Relaxed structures from a DFT study of an adlayer of atomic N on Mo/Si-terminated tetragonal MoSi2(110)

They can include metastable forms and reference structures, such as a clean host or a free molecule. Learned potentials proposed many of the starting structures, and made any amorphous part.

A slab (Mo28N15Si56), relaxed in rev-vdW-DF2 with the first 42 atoms held:
99
Lattice="12.0174 0 0 -6.0044 10.4182 0 0 0 22.5" pbc="T T F"
Si 10.746 0.245 6
Mo 8.155 0.744 6
Si 5.564 1.243 6
Si 3.021 1.733 6
Mo 0.43 2.232 6
Si 9.857 2.732 6
Si 7.314 3.222 6
Mo 4.723 3.721 6
Si 2.132 4.22 6
Si -0.411 4.71 6
Mo -3.002 5.209 6
Si 6.424 5.708 6
Si 3.881 6.198 6
Mo 1.29 6.697 6
Si -1.301 7.197 6
Si -3.844 7.686 6
Mo 5.583 8.186 6
Si 2.992 8.685 6
Si 0.449 9.175 6
Mo -2.142 9.674 6
Si -4.733 10.173 6
Mo 0 0 8.274
Si 9.426 0.499 8.274
Si 6.884 0.989 8.274
Mo 4.293 1.488 8.274
Si 1.702 1.988 8.274
Si -0.841 2.477 8.274
Mo 8.585 2.977 8.274
Si 5.994 3.476 8.274
Si 3.451 3.966 8.274
Mo 0.86 4.465 8.274
Si -1.731 4.964 8.274
Si 7.744 5.454 8.274
Mo 5.153 5.953 8.274
Si 2.562 6.452 8.274
Si 0.019 6.942 8.274
Mo -2.572 7.441 8.274
Si 6.854 7.941 8.274
Si 4.312 8.431 8.274
Mo 1.721 8.93 8.274
Si -0.871 9.429 8.274
Si -3.413 9.919 8.274
Si 5.633 1.217 10.449
Si 10.706 0.301 10.484
Mo 8.185 0.745 10.475
Si 3.008 1.707 10.458
Mo 0.478 2.271 10.487
Si 7.342 3.188 10.522
Mo 4.695 3.669 10.498
Si 2.133 4.213 10.541
Si -0.429 4.677 10.545
Mo 1.307 6.7 10.516
Si -1.271 7.222 10.518
Si -3.85 7.646 10.521
Mo -2.219 9.673 10.545
Si -4.755 10.268 10.451
Si 9.881 2.722 10.631
Mo 8.99 5.204 10.576
Si 6.401 5.704 10.623
Si 3.885 6.265 10.616
Mo 5.668 8.173 10.601
Si 2.998 8.717 10.631
Si 0.424 9.204 10.601
Mo 11.783 0.026 12.602
Si 6.018 2.92 12.55
N 6.7 8.594 12.643
Mo 4.558 1.047 12.674
Si 3.473 3.544 12.666
Mo 0.853 4.46 12.738
Mo 5.029 5.749 12.749
Si -0.027 6.771 12.672
Mo -2.433 7.401 12.748
Si -3.808 9.63 12.679
Mo 8.536 2.909 12.819
Si -1.649 5 12.774
Si 7.578 5.291 12.803
Si 2.543 6.288 12.84
Mo 1.586 8.995 12.811
Si 1.314 1.832 13.136
Si 9.083 0.534 13.271
N 10.455 1.587 13.276
N 3.017 2.024 13.372
N 4.007 9.505 13.41
N 6.62 4.1 13.637
N -0.48 8.185 13.563
N 3.05 4.839 13.672
Si 6.689 7.351 13.832
N 8.172 6.497 13.886
Si 4.018 7.887 13.904
Si 6.653 0.684 13.962
Si -0.979 2.976 14.012
N 2.317 7.56 14.019
N -2.284 4.067 14.136
N -3.075 9.002 14.139
N 0.672 3.009 14.287
Si -1.44 9.384 14.297
N 8.091 1.512 14.358
N 5.283 7.136 14.719
N 5.206 0.394 14.848

A slab (Mo28N16Si56), relaxed in rev-vdW-DF2 with the first 42 atoms held:
100
Lattice="12.0174 0 0 -6.0044 10.4182 0 0 0 22.5" pbc="T T F"
Si 10.746 0.245 6
Mo 8.155 0.744 6
Si 5.564 1.243 6
Si 3.021 1.733 6
Mo 0.43 2.232 6
Si 9.857 2.732 6
Si 7.314 3.222 6
Mo 4.723 3.721 6
Si 2.132 4.22 6
Si -0.411 4.71 6
Mo -3.002 5.209 6
Si 6.424 5.708 6
Si 3.881 6.198 6
Mo 1.29 6.697 6
Si -1.301 7.197 6
Si -3.844 7.686 6
Mo 5.583 8.186 6
Si 2.992 8.685 6
Si 0.449 9.175 6
Mo -2.142 9.674 6
Si -4.733 10.173 6
Mo 0 0 8.274
Si 9.426 0.499 8.274
Si 6.884 0.989 8.274
Mo 4.293 1.488 8.274
Si 1.702 1.988 8.274
Si -0.841 2.477 8.274
Mo 8.585 2.977 8.274
Si 5.994 3.476 8.274
Si 3.451 3.966 8.274
Mo 0.86 4.465 8.274
Si -1.731 4.964 8.274
Si 7.744 5.454 8.274
Mo 5.153 5.953 8.274
Si 2.562 6.452 8.274
Si 0.019 6.942 8.274
Mo -2.572 7.441 8.274
Si 6.854 7.941 8.274
Si 4.312 8.431 8.274
Mo 1.721 8.93 8.274
Si -0.871 9.429 8.274
Si -3.413 9.919 8.274
Si 10.704 0.338 10.442
Mo 0.448 2.258 10.425
Si 0.391 9.137 10.396
Si -4.715 10.248 10.428
Mo 8.193 0.73 10.508
Si 7.348 3.175 10.544
Mo 4.714 3.687 10.517
Si 2.141 4.173 10.544
Mo 1.303 6.694 10.498
Si -1.28 7.189 10.542
Si -3.849 7.665 10.532
Si 5.623 1.198 10.553
Si 3.016 1.728 10.564
Si 9.88 2.719 10.646
Si -0.411 4.656 10.553
Mo 8.998 5.215 10.581
Si 6.412 5.725 10.623
Si 3.898 6.253 10.561
Mo 5.656 8.203 10.644
Si 2.981 8.718 10.612
Mo -2.207 9.657 10.587
Mo 11.767 0.058 12.59
Si 6.016 3.01 12.577
Mo 1.25 9.2 12.624
Si 3.449 3.787 12.714
Mo 0.947 4.498 12.71
Si -1.597 5.082 12.728
Mo 5.024 5.849 12.74
Si 2.548 6.584 12.681
N 6.797 8.705 12.656
Mo 4.524 1.19 12.769
Si 7.591 5.329 12.799
Si 0.035 6.806 12.767
Mo -2.4 7.458 12.79
Si -3.667 9.754 12.82
Mo 8.569 2.941 12.897
N 10.431 1.687 13.24
Si 9.104 0.475 13.344
N 1.427 0.708 13.417
N 2.968 5.184 13.592
N -0.514 8.187 13.642
N 6.653 4.156 13.668
N 4.34 9.715 13.737
Si 6.728 7.44 13.832
N 2.363 7.902 13.787
Si 1.804 2.284 13.854
N 3.495 2.512 13.882
Si -0.863 3.04 13.929
N 8.181 6.537 13.867
Si 4.068 8.067 13.91
Si 6.602 0.753 14.044
N -2.206 4.119 14.047
N -2.989 8.957 14.217
N 8.075 1.587 14.316
Si -1.386 9.441 14.39
N 0.642 3.212 14.639
N 5.285 7.155 14.643
N 5.229 0.428 15.034

A slab (Mo28N16Si56), relaxed in rev-vdW-DF2 with the first 42 atoms held:
100
Lattice="12.0174 0 0 -6.0044 10.4182 0 0 0 22.5" pbc="T T F"
Si 10.746 0.245 6
Mo 8.155 0.744 6
Si 5.564 1.243 6
Si 3.021 1.733 6
Mo 0.43 2.232 6
Si 9.857 2.732 6
Si 7.314 3.222 6
Mo 4.723 3.721 6
Si 2.132 4.22 6
Si -0.411 4.71 6
Mo -3.002 5.209 6
Si 6.424 5.708 6
Si 3.881 6.198 6
Mo 1.29 6.697 6
Si -1.301 7.197 6
Si -3.844 7.686 6
Mo 5.583 8.186 6
Si 2.992 8.685 6
Si 0.449 9.175 6
Mo -2.142 9.674 6
Si -4.733 10.173 6
Mo 0 0 8.274
Si 9.426 0.499 8.274
Si 6.884 0.989 8.274
Mo 4.293 1.488 8.274
Si 1.702 1.988 8.274
Si -0.841 2.477 8.274
Mo 8.585 2.977 8.274
Si 5.994 3.476 8.274
Si 3.451 3.966 8.274
Mo 0.86 4.465 8.274
Si -1.731 4.964 8.274
Si 7.744 5.454 8.274
Mo 5.153 5.953 8.274
Si 2.562 6.452 8.274
Si 0.019 6.942 8.274
Mo -2.572 7.441 8.274
Si 6.854 7.941 8.274
Si 4.312 8.431 8.274
Mo 1.721 8.93 8.274
Si -0.871 9.429 8.274
Si -3.413 9.919 8.274
Mo 0.427 2.248 10.441
Mo 5.6 8.186 10.4
Si 10.765 0.26 10.509
Si 7.282 3.216 10.503
Mo 4.679 3.695 10.503
Si -1.343 7.239 10.545
Si 3.061 8.683 10.468
Si 0.451 9.213 10.518
Mo -2.175 9.672 10.516
Si -4.673 10.171 10.475
Mo 8.174 0.759 10.598
Si 5.547 1.222 10.568
Si 2.961 1.717 10.554
Si 9.884 2.731 10.597
Si 2.09 4.199 10.58
Si -0.427 4.656 10.623
Mo 9.019 5.183 10.583
Si 6.408 5.746 10.579
Si 3.898 6.244 10.616
Mo 1.318 6.748 10.579
Si -3.874 7.686 10.567
Si -0.031 7.12 12.582
Mo 1.971 9.184 12.645
Mo -5.887 10.315 12.587
Mo 8.431 2.899 12.725
Si 5.994 3.377 12.672
Si 3.383 3.931 12.674
Si 7.573 5.242 12.738
Mo 4.325 1.433 12.763
Mo 0.882 4.55 12.778
Mo 5.096 5.802 12.784
Mo -2.631 7.405 12.812
Si -1.72 4.884 12.851
Si 9.641 0.578 13.005
Si 2.405 6.665 12.973
N -4.699 8.655 13.031
Si 6.876 1.036 13.135
Si -3.29 9.785 13.088
N 4.296 9.368 13.159
N 0.14 8.659 13.264
N 1.748 0.753 13.487
N 11.064 1.378 13.469
N 3.094 5.292 13.659
N -0.932 6.183 13.675
Si 1.82 2.397 13.854
N 3.494 2.744 13.929
Si 6.793 7.277 13.851
Si -0.801 2.942 14.023
N 8.2 6.302 14.005
N 8.335 0.882 14.071
N 9.73 3.76 14.064
N 5.567 0.674 14.232
Si -0.928 9.508 14.218
N 2.449 7.83 14.275
Si 4.094 8.125 14.272
N -2.461 8.898 14.383
N 0.687 3.315 14.702
N 5.339 7.103 14.669

A slab (Mo28N17Si56), relaxed in rev-vdW-DF2 with the first 42 atoms held:
101
Lattice="12.0174 0 0 -6.0044 10.4182 0 0 0 22.5" pbc="T T F"
Si 10.746 0.245 6
Mo 8.155 0.744 6
Si 5.564 1.243 6
Si 3.021 1.733 6
Mo 0.43 2.232 6
Si 9.857 2.732 6
Si 7.314 3.222 6
Mo 4.723 3.721 6
Si 2.132 4.22 6
Si -0.411 4.71 6
Mo -3.002 5.209 6
Si 6.424 5.708 6
Si 3.881 6.198 6
Mo 1.29 6.697 6
Si -1.301 7.197 6
Si -3.844 7.686 6
Mo 5.583 8.186 6
Si 2.992 8.685 6
Si 0.449 9.175 6
Mo -2.142 9.674 6
Si -4.733 10.173 6
Mo 0 0 8.274
Si 9.426 0.499 8.274
Si 6.884 0.989 8.274
Mo 4.293 1.488 8.274
Si 1.702 1.988 8.274
Si -0.841 2.477 8.274
Mo 8.585 2.977 8.274
Si 5.994 3.476 8.274
Si 3.451 3.966 8.274
Mo 0.86 4.465 8.274
Si -1.731 4.964 8.274
Si 7.744 5.454 8.274
Mo 5.153 5.953 8.274
Si 2.562 6.452 8.274
Si 0.019 6.942 8.274
Mo -2.572 7.441 8.274
Si 6.854 7.941 8.274
Si 4.312 8.431 8.274
Mo 1.721 8.93 8.274
Si -0.871 9.429 8.274
Si -3.413 9.919 8.274
Mo 8.142 0.747 10.44
Mo -2.965 5.224 10.436
Si 10.722 0.247 10.508
Si 5.551 1.222 10.548
Mo 0.391 2.236 10.493
Si -0.435 4.701 10.475
Si -1.292 7.235 10.495
Si -3.85 7.636 10.482
Si 3.038 8.728 10.51
Si 0.439 9.232 10.529
Mo -2.202 9.63 10.542
Si -4.693 10.248 10.494
Si 2.989 1.727 10.612
Si 9.85 2.718 10.575
Si 7.361 3.239 10.617
Mo 4.681 3.704 10.596
Si 2.098 4.166 10.623
Si 3.938 6.222 10.596
Mo 1.308 6.747 10.565
Mo 5.69 8.188 10.631
Si 6.489 5.681 10.792
Si -0.075 7.185 12.59
N -4.847 8.424 12.618
Mo 5.927 10.202 12.6
Mo 8.573 1.841 12.702
Si 6.212 2.929 12.72
Si -1.935 4.557 12.669
Mo 0.62 4.553 12.721
Si 2.64 6.709 12.674
Mo -2.571 7.091 12.723
Mo 1.792 9.441 12.725
Mo 4.425 1.312 12.769
Si 3.366 4.08 12.823
Mo 5.078 5.877 12.845
Si -0.512 2.371 12.888
Si -3.376 9.605 12.872
N -0.944 5.891 13.406
N 10.48 1.149 13.543
N 3.098 8.172 13.508
N 0.213 8.541 13.606
N 1.637 0.374 13.668
N 2.487 5.33 13.696
N 3.391 2.66 13.793
N 9.086 3.681 13.789
N 6.216 4.294 13.798
Si 6.843 7.197 13.789
Si 1.876 1.978 14.025
N 0.566 2.973 14.137
Si 7.818 4.715 14.094
N -2.582 8.678 14.137
Si -1.108 9.45 14.134
N 8.195 6.332 14.33
Si 7.035 0.751 14.364
N 5.352 0.566 14.644
N 5.37 7.112 14.598
Si 4.28 8.358 14.709
Si 9.593 0.563 14.898
N 8.235 1.462 15.32
N 4.318 9.695 15.642

A slab (Mo28N17Si56), relaxed in rev-vdW-DF2 with the first 42 atoms held:
101
Lattice="12.0174 0 0 -6.0044 10.4182 0 0 0 22.5" pbc="T T F"
Si 10.746 0.245 6
Mo 8.155 0.744 6
Si 5.564 1.243 6
Si 3.021 1.733 6
Mo 0.43 2.232 6
Si 9.857 2.732 6
Si 7.314 3.222 6
Mo 4.723 3.721 6
Si 2.132 4.22 6
Si -0.411 4.71 6
Mo -3.002 5.209 6
Si 6.424 5.708 6
Si 3.881 6.198 6
Mo 1.29 6.697 6
Si -1.301 7.197 6
Si -3.844 7.686 6
Mo 5.583 8.186 6
Si 2.992 8.685 6
Si 0.449 9.175 6
Mo -2.142 9.674 6
Si -4.733 10.173 6
Mo 0 0 8.274
Si 9.426 0.499 8.274
Si 6.884 0.989 8.274
Mo 4.293 1.488 8.274
Si 1.702 1.988 8.274
Si -0.841 2.477 8.274
Mo 8.585 2.977 8.274
Si 5.994 3.476 8.274
Si 3.451 3.966 8.274
Mo 0.86 4.465 8.274
Si -1.731 4.964 8.274
Si 7.744 5.454 8.274
Mo 5.153 5.953 8.274
Si 2.562 6.452 8.274
Si 0.019 6.942 8.274
Mo -2.572 7.441 8.274
Si 6.854 7.941 8.274
Si 4.312 8.431 8.274
Mo 1.721 8.93 8.274
Si -0.871 9.429 8.274
Si -3.413 9.919 8.274
Mo 8.152 0.729 10.397
Mo -2.983 5.232 10.441
Si 10.747 0.251 10.532
Si 5.555 1.209 10.546
Mo 0.405 2.253 10.47
Si 9.85 2.71 10.544
Si -0.43 4.727 10.46
Si -1.288 7.225 10.506
Si -3.849 7.658 10.501
Si 0.422 9.257 10.543
Mo -2.194 9.626 10.501
Si -4.701 10.249 10.483
Si 3 1.751 10.599
Si 7.344 3.212 10.623
Mo 4.695 3.7 10.585
Si 2.125 4.197 10.645
Si 6.448 5.662 10.588
Si 3.92 6.222 10.638
Mo 1.316 6.79 10.625
Si 3.035 8.751 10.602
Mo 5.683 8.184 10.723
Mo 8.469 1.848 12.65
N 7.137 8.341 12.619
Mo 4.363 1.227 12.737
Si 6.12 2.982 12.711
Si -2.029 4.393 12.663
Mo -2.565 6.917 12.736
Si -0.085 7.2 12.657
Si -3.44 9.557 12.704
Mo 5.948 10.298 12.678
Mo 0.572 4.586 12.761
Mo 5.259 5.889 12.785
Si 2.734 6.648 12.847
Mo 1.696 9.486 12.811
Si -0.398 2.384 12.861
Si 3.508 4.243 13.1
N -0.993 5.785 13.332
N 10.396 1.371 13.397
N 1.803 0.481 13.514
N 2.236 5.244 13.749
N 8.995 3.584 13.846
N 6.211 4.319 13.828
N 0.07 8.427 13.824
N 3.502 2.712 13.873
N 2.803 8.045 13.866
Si 6.456 0.913 14.025
Si 4.522 7.954 14.039
Si 9.585 0.102 14.15
Si 1.992 2.034 14.069
N 0.637 2.975 14.129
N -2.886 8.6 14.115
Si 7.804 4.696 14.165
Si -1.306 9.313 14.245
Si 7.31 7.569 14.253
N 8.362 6.241 14.424
N 4.964 9.556 14.382
N 8.029 0.594 14.628
N 5.759 6.99 14.676
N 5.013 0.431 14.852

A slab (Mo28N17Si56), relaxed in rev-vdW-DF2 with the first 42 atoms held:
101
Lattice="12.0174 0 0 -6.0044 10.4182 0 0 0 22.5" pbc="T T F"
Si 10.746 0.245 6
Mo 8.155 0.744 6
Si 5.564 1.243 6
Si 3.021 1.733 6
Mo 0.43 2.232 6
Si 9.857 2.732 6
Si 7.314 3.222 6
Mo 4.723 3.721 6
Si 2.132 4.22 6
Si -0.411 4.71 6
Mo -3.002 5.209 6
Si 6.424 5.708 6
Si 3.881 6.198 6
Mo 1.29 6.697 6
Si -1.301 7.197 6
Si -3.844 7.686 6
Mo 5.583 8.186 6
Si 2.992 8.685 6
Si 0.449 9.175 6
Mo -2.142 9.674 6
Si -4.733 10.173 6
Mo 0 0 8.274
Si 9.426 0.499 8.274
Si 6.884 0.989 8.274
Mo 4.293 1.488 8.274
Si 1.702 1.988 8.274
Si -0.841 2.477 8.274
Mo 8.585 2.977 8.274
Si 5.994 3.476 8.274
Si 3.451 3.966 8.274
Mo 0.86 4.465 8.274
Si -1.731 4.964 8.274
Si 7.744 5.454 8.274
Mo 5.153 5.953 8.274
Si 2.562 6.452 8.274
Si 0.019 6.942 8.274
Mo -2.572 7.441 8.274
Si 6.854 7.941 8.274
Si 4.312 8.431 8.274
Mo 1.721 8.93 8.274
Si -0.871 9.429 8.274
Si -3.413 9.919 8.274
Si 10.674 0.3 10.415
Mo 8.167 0.705 10.414
Si -4.747 10.263 10.435
Si 5.608 1.219 10.503
Mo 0.412 2.256 10.507
Si 9.869 2.73 10.539
Si 7.316 3.216 10.543
Mo -2.974 5.177 10.495
Mo 1.329 6.74 10.543
Si -1.283 7.179 10.516
Si -3.851 7.625 10.523
Si 3.007 8.698 10.539
Si 3.02 1.716 10.552
Mo 4.72 3.682 10.59
Si 2.131 4.212 10.553
Si -0.418 4.704 10.589
Si 6.451 5.706 10.635
Si 3.927 6.252 10.629
Mo 5.668 8.188 10.579
Si 0.421 9.187 10.562
Mo -2.245 9.649 10.58
N 6.746 8.659 12.508
Mo 8.511 2.837 12.638
Mo 5.711 10.399 12.566
Si 9.174 0.487 12.706
Si 3.409 3.703 12.67
Mo 0.964 4.507 12.733
Si 0.065 6.867 12.703
Mo -2.44 7.197 12.724
Si -3.678 9.702 12.676
Mo 4.757 1.168 12.841
Si 6.114 3.435 12.754
Si 2.591 6.51 12.815
Mo 1.577 9.059 12.826
Mo 5.114 5.963 12.86
Si -0.611 2.608 13
N 3.993 9.392 13.052
Si -1.972 4.605 13.157
N 6.608 1.88 13.426
N 7.732 6.381 13.434
N -0.441 8.376 13.366
N 1.419 0.446 13.601
N 10.356 1.405 13.585
N 3.086 5.075 13.623
N 3.439 2.357 13.749
N -1.089 5.963 13.66
Si 1.822 1.987 14.041
Si 7.012 7.805 14.004
Si 4.105 7.992 13.978
N 5.886 4.486 14.143
Si 7.553 4.84 14.105
N 2.396 7.679 14.106
N -3.214 8.633 14.118
Si -1.612 9.387 14.089
N 0.573 3.06 14.25
Si 6.755 0.43 14.393
N 8.983 4.06 14.45
N 5.51 7.454 14.731
N 5.075 0.282 14.883

A slab (Mo28N17Si56), relaxed in rev-vdW-DF2 with the first 42 atoms held:
101
Lattice="12.0174 0 0 -6.0044 10.4182 0 0 0 22.5" pbc="T T F"
Si 10.746 0.245 6
Mo 8.155 0.744 6
Si 5.564 1.243 6
Si 3.021 1.733 6
Mo 0.43 2.232 6
Si 9.857 2.732 6
Si 7.314 3.222 6
Mo 4.723 3.721 6
Si 2.132 4.22 6
Si -0.411 4.71 6
Mo -3.002 5.209 6
Si 6.424 5.708 6
Si 3.881 6.198 6
Mo 1.29 6.697 6
Si -1.301 7.197 6
Si -3.844 7.686 6
Mo 5.583 8.186 6
Si 2.992 8.685 6
Si 0.449 9.175 6
Mo -2.142 9.674 6
Si -4.733 10.173 6
Mo 0 0 8.274
Si 9.426 0.499 8.274
Si 6.884 0.989 8.274
Mo 4.293 1.488 8.274
Si 1.702 1.988 8.274
Si -0.841 2.477 8.274
Mo 8.585 2.977 8.274
Si 5.994 3.476 8.274
Si 3.451 3.966 8.274
Mo 0.86 4.465 8.274
Si -1.731 4.964 8.274
Si 7.744 5.454 8.274
Mo 5.153 5.953 8.274
Si 2.562 6.452 8.274
Si 0.019 6.942 8.274
Mo -2.572 7.441 8.274
Si 6.854 7.941 8.274
Si 4.312 8.431 8.274
Mo 1.721 8.93 8.274
Si -0.871 9.429 8.274
Si -3.413 9.919 8.274
Si 10.683 0.291 10.42
Mo 8.145 0.741 10.419
Si 5.614 1.242 10.514
Mo 0.432 2.267 10.468
Si 9.893 2.691 10.505
Mo 4.714 3.678 10.549
Si 2.122 4.183 10.526
Si -0.431 4.715 10.514
Mo -2.96 5.174 10.51
Mo 1.303 6.73 10.496
Si -1.303 7.205 10.53
Si 0.41 9.207 10.507
Si -4.755 10.259 10.481
Si 3.016 1.697 10.569
Si 7.372 3.219 10.604
Si 3.907 6.23 10.558
Si -3.842 7.604 10.589
Mo 5.657 8.156 10.644
Si 2.997 8.744 10.605
Mo -2.265 9.643 10.596
Si 6.452 5.678 10.702
Si 0.098 7.037 12.605
N 6.756 8.669 12.604
Mo 5.663 10.408 12.592
Mo 8.789 2.731 12.734
Si 6.219 3.05 12.74
Si 3.459 3.672 12.655
Mo 0.881 4.589 12.707
Si 2.536 6.551 12.666
Mo 1.551 9.189 12.748
Mo 4.608 1.192 12.762
Si -0.538 2.594 12.816
Mo 4.902 5.785 12.819
Mo -2.371 7.298 12.834
Si -3.685 9.648 12.848
Si -1.958 4.786 12.881
N -0.451 8.493 13.317
N 10.32 1.467 13.351
N 2.841 5.04 13.502
N -0.809 5.9 13.541
N 3.984 9.485 13.509
N 1.371 0.471 13.597
N 3.38 2.418 13.813
Si 6.559 7.458 13.77
Si 9.044 0.464 13.886
N 6.059 4.355 13.905
N 7.959 6.548 13.905
Si 1.77 2.015 14.042
N 2.192 7.651 14.004
Si 3.905 7.881 14.024
Si 6.685 0.749 14.092
N 0.498 3.077 14.181
N 9.066 4.153 14.195
Si 7.614 4.938 14.202
N -2.97 8.8 14.218
Si -1.433 9.469 14.276
N 8.042 1.627 14.67
N 5.235 7.173 14.766
N 5.192 0.45 14.907

A slab (Mo28N21Si56), relaxed in rev-vdW-DF2 with the first 42 atoms held:
105
Lattice="12.0174 0 0 -6.0044 10.4182 0 0 0 22.5" pbc="T T F"
Si 10.746 0.245 6
Mo 8.155 0.744 6
Si 5.564 1.243 6
Si 3.021 1.733 6
Mo 0.43 2.232 6
Si 9.857 2.732 6
Si 7.314 3.222 6
Mo 4.723 3.721 6
Si 2.132 4.22 6
Si -0.411 4.71 6
Mo -3.002 5.209 6
Si 6.424 5.708 6
Si 3.881 6.198 6
Mo 1.29 6.697 6
Si -1.301 7.197 6
Si -3.844 7.686 6
Mo 5.583 8.186 6
Si 2.992 8.685 6
Si 0.449 9.175 6
Mo -2.142 9.674 6
Si -4.733 10.173 6
Mo 0 0 8.274
Si 9.426 0.499 8.274
Si 6.884 0.989 8.274
Mo 4.293 1.488 8.274
Si 1.702 1.988 8.274
Si -0.841 2.477 8.274
Mo 8.585 2.977 8.274
Si 5.994 3.476 8.274
Si 3.451 3.966 8.274
Mo 0.86 4.465 8.274
Si -1.731 4.964 8.274
Si 7.744 5.454 8.274
Mo 5.153 5.953 8.274
Si 2.562 6.452 8.274
Si 0.019 6.942 8.274
Mo -2.572 7.441 8.274
Si 6.854 7.941 8.274
Si 4.312 8.431 8.274
Mo 1.721 8.93 8.274
Si -0.871 9.429 8.274
Si -3.413 9.919 8.274
Si 10.724 0.264 10.508
Mo 8.189 0.723 10.53
Si 5.569 1.258 10.538
Si 2.999 1.753 10.506
Mo 0.464 2.21 10.53
Si 9.861 2.746 10.539
Si 7.291 3.241 10.506
Mo 4.756 3.698 10.529
Si 2.136 4.236 10.539
Si -0.434 4.729 10.506
Mo -2.969 5.186 10.53
Si 6.428 5.723 10.541
Si 3.859 6.217 10.508
Mo 1.324 6.676 10.53
Si -1.297 7.211 10.541
Si -3.866 7.705 10.508
Mo 5.617 8.165 10.53
Si 2.996 8.7 10.541
Si 0.427 9.194 10.508
Mo -2.108 9.653 10.53
Si -4.729 10.187 10.54
Mo 4.03 1.123 12.651
Mo 8.32 2.61 12.653
Mo 0.597 4.101 12.651
Mo 4.888 5.591 12.655
Mo -2.838 7.08 12.655
Mo 1.456 8.566 12.655
Mo 5.748 10.053 12.655
N 1.531 0.327 13.274
N 5.826 1.817 13.272
N -1.902 3.304 13.272
N 2.391 4.795 13.274
N 6.683 6.286 13.278
N -1.042 7.773 13.278
N 3.251 9.26 13.278
Si 9.245 0.534 13.401
Si 1.519 2.02 13.387
Si 5.811 3.51 13.391
Si -1.914 4.997 13.387
Si 2.379 6.488 13.399
Si 6.675 7.978 13.402
Si -1.05 9.465 13.399
N 10.822 0.795 13.999
N 3.096 2.282 13.987
N 7.387 3.772 13.991
N -0.338 5.259 13.988
N 3.956 6.747 14
N -3.766 8.236 14.004
N 0.527 9.725 13.999
Si 6.771 0.898 14.346
Si -0.952 2.386 14.342
Si 3.337 3.872 14.341
Si 7.632 5.361 14.341
Si -0.095 6.848 14.343
Si 4.201 8.338 14.343
Si -3.523 9.828 14.344
N 8.329 1.406 14.573
N 0.607 2.892 14.565
N 4.896 4.377 14.569
N -2.826 5.865 14.568
N 1.462 7.354 14.574
N 5.756 8.845 14.577
N -1.965 10.336 14.573
